Relaxed point defects in Cu7Ag3 (P4/mmm)

Each is one defect in a periodic cell, named by the atoms that it adds and removes. Nearby atoms may have rearranged, and its site needn't be the most stable one. Unless it was free, the lattice is the bulk crystal's, which may come from another functional.

One Cu vacancy (Ag30Cu69), relaxed in r2SCAN:
99
Lattice="-8.5391 -2.8464 0 -2.8464 8.5391 0 0 0 -16.3122" pbc="T T T"
Cu -2.846 0 -16.261
Cu -8.539 2.846 -16.261
Cu -5.75 2.833 -16.253
Cu -2.833 2.789 -16.253
Cu -2.789 5.706 -16.253
Cu -5.706 5.75 -16.253
Cu -7.116 -1.423 -14.914
Cu -9.894 1.335 -14.851
Cu -4.357 1.355 -14.851
Cu -4.27 4.27 -14.922
Cu -7.184 4.357 -14.851
Cu -4.182 7.184 -14.851
Cu -4.353 -1.412 -14.838
Cu -7.127 1.339 -14.838
Cu -1.339 1.412 -14.838
Cu -9.951 4.353 -14.838
Cu -2.846 0 -13.497
Cu -8.539 2.846 -13.497
Cu -2.887 2.824 -13.512
Cu -5.715 2.887 -13.512
Cu -5.653 5.715 -13.512
Cu -2.824 5.653 -13.512
Cu -8.435 -2.742 -13.316
Cu -8.435 -0.105 -13.316
Cu -5.797 -0.104 -13.316
Cu -8.643 5.797 -13.316
Cu -4.302 1.423 -12.088
Cu -1.522 1.429 -12.057
Cu -7.11 1.522 -12.057
Cu -9.968 4.17 -12.057
Cu -1.423 4.237 -12.088
Cu -7.116 4.302 -12.088
Cu -4.27 4.27 -12.078
Cu -7.017 7.11 -12.057
Cu -4.237 7.116 -12.088
Ag -8.518 -2.82 -10.36
Ag -8.513 -0.021 -10.36
Ag -5.714 -0.026 -10.36
Ag -8.565 5.714 -10.36
Ag -2.846 0 -10.266
Ag -8.539 2.846 -10.266
Ag -5.685 2.849 -10.271
Ag -2.849 2.854 -10.271
Ag -5.69 5.685 -10.271
Ag -2.854 5.69 -10.271
Ag -7.116 -1.423 -8.191
Ag -4.292 -1.43 -8.187
Ag -9.948 1.428 -8.171
Ag -7.109 1.401 -8.187
Ag -4.265 1.409 -8.171
Ag -1.401 1.43 -8.187
Ag -9.969 4.292 -8.187
Ag -7.13 4.265 -8.171
Ag -4.27 4.27 -8.165
Ag -4.274 7.13 -8.171
Ag -2.846 0 -6.056
Ag -8.539 2.846 -6.056
Ag -5.689 2.836 -6.069
Ag -2.836 2.85 -6.069
Ag -5.704 5.689 -6.069
Ag -2.85 5.704 -6.069
Ag -8.531 0.004 -6.035
Ag -5.688 -0.008 -6.035
Ag -0.004 0.008 -6.035
Ag -8.547 5.688 -6.035
Cu -7.099 1.445 -4.252
Cu -4.252 1.447 -4.261
Cu -1.445 1.44 -4.252
Cu -9.979 4.247 -4.252
Cu -7.092 4.252 -4.261
Cu -4.27 4.27 -4.285
Cu -1.447 4.287 -4.261
Cu -7.094 7.099 -4.252
Cu -4.287 7.092 -4.261
Cu -7.116 -1.423 -4.236
Cu -8.559 0.027 -2.86
Cu -5.666 0.02 -2.86
Cu -8.519 5.666 -2.86
Cu -2.873 8.519 -2.86
Cu -2.846 0 -2.844
Cu -8.539 2.846 -2.844
Cu -5.666 2.867 -2.82
Cu -2.867 2.873 -2.82
Cu -5.673 5.666 -2.82
Cu -2.873 5.673 -2.82
Cu -7.116 -1.423 -1.501
Cu -4.254 -1.418 -1.436
Cu -7.121 1.438 -1.436
Cu -4.271 1.429 -1.392
Cu -1.438 1.418 -1.436
Cu -9.957 4.254 -1.436
Cu -7.11 4.271 -1.392
Cu -1.429 4.268 -1.392
Cu -4.268 7.11 -1.392
Cu -4.27 4.27 -1.329
Cu -8.512 -2.829 -0.042
Cu -8.522 -0.027 -0.042
Cu -5.72 -0.017 -0.042
Cu -8.556 5.72 -0.042
